Relaxed crystal structures

Fe3CuSb12 (R-3), relaxed in r2SCAN:
{"group": "R-3", "cell": {"a": 12.945, "c": 7.954}, "sites": [["Fe", "9d", 0.5, 0, 0.5], ["Cu", "3b", 0, 0, 0.5], ["Sb", "18f", 0.0075, 0.1779, 0.326], ["Sb", "18f", 0.0575, 0.7831, 0.1144]]}

Mn6CuSb6 (P-62m), relaxed in r2SCAN:
{"group": "P-62m", "cell": {"a": 7.302, "c": 5.837}, "sites": [["Cu", "1a", 0, 0, 0], ["Sb", "1b", 0, 0, 0.5], ["Sb", "2d", "1/3", "2/3", 0.5], ["Sb", "3f", 0.3515, 0, 0], ["Mn", "6i", 0.6693, 0, 0.2539]]}

Fe12Sn3Sb (P-6m2), relaxed in r2SCAN:
{"group": "P-6m2", "cell": {"a": 5.495, "c": 8.7}, "sites": [["Sb", "1c", "1/3", "2/3", 0], ["Sn", "1d", "1/3", "2/3", 0.5], ["Sn", "2i", "2/3", "1/3", 0.2514], ["Fe", "3j", 0.8496, 0.1504, 0], ["Fe", "3k", 0.8496, 0.1504, 0.5], ["Fe", "6n", 0.1505, 0.8495, 0.2506]]}

FePd2Cu (I4/mmm), relaxed in r2SCAN:
{"group": "I4/mmm", "cell": {"a": 3.943, "c": 6.946}, "sites": [["Fe", "2a", 0, 0, 0], ["Cu", "2b", 0, 0, 0.5], ["Pd", "4d", 0, 0.5, 0.25]]}

Fe6Co9Cu (Pm-3m), relaxed in r2SCAN:
{"group": "Pm-3m", "cell": {"a": 5.658}, "sites": [["Cu", "1a", 0, 0, 0], ["Co", "1b", 0.5, 0.5, 0.5], ["Fe", "3c", 0, 0.5, 0.5], ["Fe", "3d", 0.5, 0, 0], ["Co", "8g", 0.2539, 0.2539, 0.2539]]}

Fe4Co11Cu (P-43m), relaxed in r2SCAN:
{"group": "P-43m", "cell": {"a": 5.643}, "sites": [["Cu", "1a", 0, 0, 0], ["Co", "1b", 0.5, 0.5, 0.5], ["Co", "3c", 0, 0.5, 0.5], ["Co", "3d", 0.5, 0, 0], ["Fe", "4e", 0.2528, 0.2528, 0.2528], ["Co", "4e", 0.7475, 0.7475, 0.7475]]}

Fe6Co9Cu (P4/mmm), relaxed in r2SCAN:
{"group": "P4/mmm", "cell": {"a": 5.654, "c": 5.655}, "sites": [["Cu", "1a", 0, 0, 0], ["Co", "1b", 0, 0, 0.5], ["Fe", "1c", 0.5, 0.5, 0], ["Fe", "1d", 0.5, 0.5, 0.5], ["Fe", "2e", 0, 0.5, 0.5], ["Fe", "2f", 0, 0.5, 0], ["Co", "8r", 0.2517, 0.2517, 0.2541]]}
